Relaxed crystal structures

Cu2NiTiO4 (C2/m), relaxed in r2SCAN+U:
{"group": "C2/m", "cell": {"a": 11.656, "b": 3.018, "c": 5.193, "beta": 99.41}, "sites": [["Ti", "2a", 0, 0, 0], ["Ni", "2d", 0, 0.5, 0.5], ["Cu", "4i", 0.2477, 0, 0.7581], ["O", "4i", 0.088, 0, 0.714], ["O", "4i", 0.4091, 0, 0.8166]]}

Na3Li2Cu3Ti4O12 (Cmcm), relaxed in r2SCAN+U:
{"group": "Cmcm", "cell": {"a": 9.005, "b": 5.199, "c": 22.137}, "sites": [["Na", "4a", 0, 0, 0], ["Na", "8e", 0.344, 0, 0], ["O", "8f", 0, 0.6958, 0.0716], ["O", "16h", 0.3176, 0.65, 0.0714], ["Li", "8f", 0, 0.3332, 0.1286], ["Ti", "16h", 0.3329, 0.3336, 0.1196], ["O", "8f", 0, 0.976, 0.1666], ["O", "16h", 0.3216, 0.0108, 0.1667], ["Cu", "4c", 0, 0.9829, 0.25], ["Cu", "8g", 0.3254, 0.007, 0.25]]}

NaCuMgTiO4 (P21/m), relaxed in r2SCAN+U:
{"group": "P2_1/m", "cell": {"a": 5.258, "b": 3.028, "c": 11.018, "beta": 89.98}, "sites": [["Cu", "2e", 0.7721, 0.25, 0.0025], ["O", "2e", 0.7728, 0.25, 0.1693], ["O", "2e", 0.2395, 0.75, 0.1661], ["Ti", "2e", 0.0909, 0.25, 0.2613], ["Mg", "2e", 0.5868, 0.75, 0.2536], ["O", "2e", 0.3995, 0.25, 0.3546], ["O", "2e", 0.9357, 0.75, 0.3568], ["Na", "2e", 0.7416, 0.25, 0.4966]]}

Na3Li2Cu3Ti4O12 (C2/m), relaxed in r2SCAN+U:
{"group": "C2/m", "cell": {"a": 5.313, "b": 9.161, "c": 10.83, "beta": 87.61}, "sites": [["Cu", "2a", 0, 0, 0], ["Cu", "4g", 0, 0.3075, 0], ["O", "4i", 0.9311, 0, 0.1692], ["O", "8j", 0.0148, 0.3056, 0.1693], ["Na", "4i", 0.3147, 0, 0.2491], ["Ti", "8j", 0.3115, 0.3325, 0.2702], ["O", "4i", 0.6765, 0, 0.3714], ["O", "8j", 0.6172, 0.308, 0.3693], ["Na", "2c", 0, 0, 0.5], ["Li", "4h", 0, 0.3376, 0.5]]}
